Relaxed point defects in V2AlB6 (P6/mmm)

Each is one defect in a periodic cell, named by the atoms that it adds and removes. Nearby atoms may have rearranged, and its site needn't be the most stable one. Unless it was free, the lattice is the bulk crystal's, which may come from another functional.

Cu in place of one V atom (Al12B72CuV23, net moment 1.9 μB), relaxed in r2SCAN:
108
Lattice="0 0 9.4334 8.9118 5.1452 0 -8.9118 5.1452 0" pbc="T T T"
Al 0 0 0.02
Al -4.456 2.573 0.001
Al -1.486 2.574 0.003
Al 1.486 2.574 0.003
Al 4.456 2.573 0.001
Al -5.939 5.145 0.003
Al -2.971 5.145 0.002
Al 0 5.145 0.001
Al 2.971 5.145 0.002
Al 5.939 5.145 0.003
Al -1.486 7.716 0.003
Al 1.486 7.716 0.003
B -1.494 0.863 1.594
B 1.494 0.863 1.594
B -2.967 1.713 1.607
B 0 1.725 1.594
B 2.967 1.713 1.607
B -5.945 3.432 1.607
B -2.973 3.431 1.615
B 0 3.426 1.607
B 2.973 3.431 1.615
B 5.945 3.432 1.607
B -7.418 4.283 1.594
B -4.454 4.286 1.615
B -1.485 4.29 1.615
B 1.485 4.29 1.615
B 4.454 4.286 1.615
B 7.418 4.283 1.594
B -4.454 6.004 1.615
B -1.485 6.001 1.615
B 1.485 6.001 1.615
B 4.454 6.004 1.615
B -2.973 6.859 1.615
B 0 6.865 1.607
B 2.973 6.859 1.615
B 0 8.565 1.594
Cu 0 0 3.213
V -2.971 5.145 3.249
V 2.971 5.145 3.249
V -4.456 2.573 3.259
V -1.492 2.585 3.254
V 1.492 2.585 3.254
V 4.456 2.573 3.259
V -5.927 5.145 3.254
V 0 5.145 3.259
V 5.927 5.145 3.254
V -1.492 7.706 3.254
V 1.492 7.706 3.254
B -1.487 0.858 4.719
B 1.487 0.858 4.719
B -2.97 1.715 4.719
B 0 1.717 4.719
B 2.97 1.715 4.719
B -5.941 3.43 4.719
B -2.973 3.43 4.719
B 0 3.43 4.719
B 2.973 3.43 4.719
B 5.941 3.43 4.719
B -7.425 4.287 4.719
B -4.455 4.286 4.719
B -1.484 4.289 4.719
B 1.484 4.289 4.719
B 4.455 4.286 4.719
B 7.425 4.287 4.719
B -4.455 6.004 4.719
B -1.484 6.001 4.719
B 1.484 6.001 4.719
B 4.455 6.004 4.719
B -2.973 6.86 4.719
B 0 6.86 4.719
B 2.973 6.86 4.719
B 0 8.574 4.719
V 0 0 6.196
V -4.456 2.573 6.181
V -1.487 2.575 6.185
V 1.487 2.575 6.185
V 4.456 2.573 6.181
V -5.938 5.145 6.185
V -2.971 5.145 6.189
V 0 5.145 6.181
V 2.971 5.145 6.189
V 5.938 5.145 6.185
V -1.487 7.715 6.185
V 1.487 7.715 6.185
B -1.488 0.859 7.827
B 1.488 0.859 7.827
B -2.974 1.717 7.813
B 0 1.718 7.827
B 2.974 1.717 7.813
B -5.938 3.428 7.813
B -2.97 3.432 7.819
B 0 3.434 7.813
B 2.97 3.432 7.819
B 5.938 3.428 7.813
B -7.424 4.286 7.827
B -4.454 4.289 7.819
B -1.487 4.288 7.819
B 1.487 4.288 7.819
B 4.454 4.289 7.819
B 7.424 4.286 7.827
B -4.454 6.001 7.819
B -1.487 6.002 7.819
B 1.487 6.002 7.819
B 4.454 6.001 7.819
B -2.97 6.858 7.819
B 0 6.857 7.813
B 2.97 6.858 7.819
B 0 8.573 7.827

Cu in place of one Al atom (Al11B72CuV24), relaxed in r2SCAN:
108
Lattice="0 0 9.4334 8.9118 5.1452 0 -8.9118 5.1452 0" pbc="T T T"
Al -1.454 2.523 0.001
Al -4.45 2.568 0.001
Al 1.502 2.593 0
Al 4.469 2.58 0.001
Al -5.915 5.149 0
Al -2.956 5.148 0.001
Al 6.024 5.143 0.001
Al -0.001 5.153 0.001
Al 2.981 5.156 0.001
Cu -8.479 5.391 0.001
Al -1.446 7.79 0.001
Al 1.458 7.769 0.001
B 2.98 1.721 1.631
B -5.942 3.43 1.622
B -2.97 3.429 1.622
B -0.001 3.43 1.622
B 2.973 3.436 1.625
B 5.933 3.426 1.637
B -4.454 4.286 1.623
B -1.486 4.286 1.621
B 1.485 4.29 1.623
B 4.456 4.29 1.622
B 7.416 4.282 1.644
B -4.45 6.002 1.625
B -1.485 6.003 1.62
B 1.485 6.004 1.622
B 4.456 6.003 1.62
B 7.417 5.996 1.647
B -2.968 6.859 1.622
B -0.001 6.856 1.63
B 2.969 6.86 1.621
B 5.937 6.861 1.63
B -0.011 8.571 1.647
B 1.506 0.869 1.699
B -0.009 1.718 1.659
B 1.484 9.424 1.659
V 8.9 5.139 3.249
V -1.494 2.567 3.258
V 1.475 2.566 3.256
V 4.45 2.569 3.261
V -5.952 5.14 3.256
V -2.975 5.141 3.258
V -0.006 5.142 3.261
V 2.965 5.143 3.258
V 5.933 5.141 3.26
V -1.493 7.713 3.26
V 1.476 7.713 3.258
V 4.45 7.714 3.261
B 1.476 0.852 4.718
B -0.009 1.71 4.718
B 2.964 1.711 4.718
B -2.977 3.428 4.717
B -0.006 3.428 4.718
B 2.963 3.427 4.718
B 5.932 3.425 4.718
B -4.461 4.284 4.718
B -1.492 4.284 4.717
B 1.48 4.285 4.718
B 4.447 4.284 4.718
B 7.416 4.282 4.718
B -4.462 5.998 4.718
B -1.492 5.997 4.717
B 1.48 5.998 4.717
B 4.448 6 4.717
B 7.417 5.999 4.718
B -2.978 6.854 4.718
B -0.006 6.853 4.718
B 2.964 6.857 4.717
B 5.931 6.858 4.718
B -0.008 8.569 4.718
B 2.965 8.571 4.718
B 1.477 9.428 4.718
V -1.494 2.567 6.177
V 1.475 2.566 6.179
V 4.45 2.569 6.175
V -5.952 5.14 6.179
V -2.975 5.141 6.177
V -0.006 5.142 6.174
V 2.965 5.143 6.177
V 5.933 5.141 6.176
V 8.9 5.139 6.186
V -1.493 7.712 6.176
V 1.476 7.713 6.177
V 4.45 7.714 6.174
B 1.506 0.869 7.736
B -0.009 1.718 7.776
B 2.98 1.721 7.804
B -5.942 3.43 7.813
B -2.969 3.429 7.813
B -0.001 3.43 7.813
B 2.973 3.436 7.811
B 5.933 3.426 7.799
B -4.453 4.286 7.812
B -1.486 4.286 7.815
B 1.485 4.29 7.812
B 4.457 4.29 7.813
B 7.416 4.282 7.792
B -4.45 6.002 7.811
B -1.485 6.003 7.815
B 1.485 6.004 7.813
B 4.456 6.003 7.815
B 7.417 5.996 7.788
B -2.968 6.86 7.813
B -0.001 6.856 7.805
B 2.969 6.86 7.815
B 5.937 6.861 7.805
B -0.011 8.571 7.788
B 1.483 9.424 7.776

Cu in place of one B atom (Al12B71CuV24), relaxed in r2SCAN:
108
Lattice="0 0 9.4334 8.9118 5.1452 0 -8.9118 5.1452 0" pbc="T T T"
Al -2.972 5.152 0.002
Al 2.972 5.152 0.002
Al -4.45 7.715 0.002
Al -1.49 7.714 0.002
Al 1.49 7.714 0.002
Al 4.45 7.715 0.002
Cu 0 1.715 1.535
B -2.979 3.435 1.626
B 2.979 3.435 1.626
B 0 3.6 1.631
B -4.457 4.288 1.626
B -1.509 4.327 1.631
B 1.509 4.327 1.631
B 4.457 4.288 1.626
B -7.279 5.918 1.631
B 7.279 5.918 1.631
B -4.428 5.997 1.636
B -1.495 6.03 1.636
B 1.495 6.03 1.636
B 4.428 5.997 1.636
B -5.895 6.861 1.631
B -2.971 6.86 1.638
B 0 6.859 1.626
B 2.971 6.86 1.638
B 5.895 6.861 1.631
B -2.989 8.554 1.636
B 0 8.566 1.626
B 2.989 8.554 1.636
B -1.508 9.393 1.631
B 1.508 9.393 1.631
V -1.535 2.601 3.254
V 1.535 2.601 3.254
V -5.925 5.136 3.256
V -2.969 5.149 3.259
V 2.969 5.149 3.259
V 5.925 5.136 3.256
V 0 5.164 3.256
V -4.453 7.714 3.259
V -1.49 7.717 3.259
V 1.49 7.717 3.259
V 4.453 7.714 3.259
V 0 10.233 3.254
B -1.484 0.858 4.698
B 1.484 0.858 4.698
B 0 1.715 4.67
B -5.939 3.429 4.723
B -2.974 3.432 4.724
B 0 3.429 4.698
B 2.974 3.432 4.724
B 5.939 3.429 4.723
B -7.424 4.287 4.718
B -4.454 4.287 4.725
B -1.485 4.291 4.718
B 1.485 4.291 4.718
B 4.454 4.287 4.725
B 7.424 4.287 4.718
B -4.454 6.002 4.723
B -1.485 6.005 4.723
B 1.485 6.005 4.723
B 4.454 6.002 4.723
B -5.939 6.859 4.718
B -2.971 6.86 4.724
B 0 6.862 4.725
B 2.971 6.86 4.724
B 5.939 6.859 4.718
B 0 8.571 4.724
V 0 -0.001 6.169
V -1.486 2.573 6.169
V 1.486 2.573 6.169
V -5.944 5.147 6.175
V -2.97 5.147 6.178
V 0 5.142 6.175
V 2.97 5.147 6.178
V 5.944 5.147 6.175
V -4.454 7.716 6.178
V -1.487 7.717 6.178
V 1.487 7.717 6.178
V 4.454 7.716 6.178
B 0 1.715 7.793
B -2.973 3.432 7.805
B 0 3.433 7.794
B 2.973 3.432 7.805
B -7.425 4.287 7.812
B -4.456 4.288 7.815
B -1.485 4.29 7.812
B 1.485 4.29 7.812
B 4.456 4.288 7.815
B 7.425 4.287 7.812
B -7.424 6.001 7.794
B -4.455 6.004 7.817
B -1.487 6.003 7.817
B 1.487 6.003 7.817
B 4.455 6.004 7.817
B 7.424 6.001 7.794
B -5.94 6.859 7.812
B -2.971 6.86 7.818
B 0 6.86 7.815
B 2.971 6.86 7.818
B 5.94 6.859 7.812
B -2.97 8.574 7.817
B 0 8.572 7.805
B 2.97 8.574 7.817
Al -1.528 2.597 9.405
Al 1.528 2.597 9.405
Al -5.926 5.137 9.43
Al 5.926 5.137 9.43
Al 0 5.162 9.43
Al 0 10.241 9.405
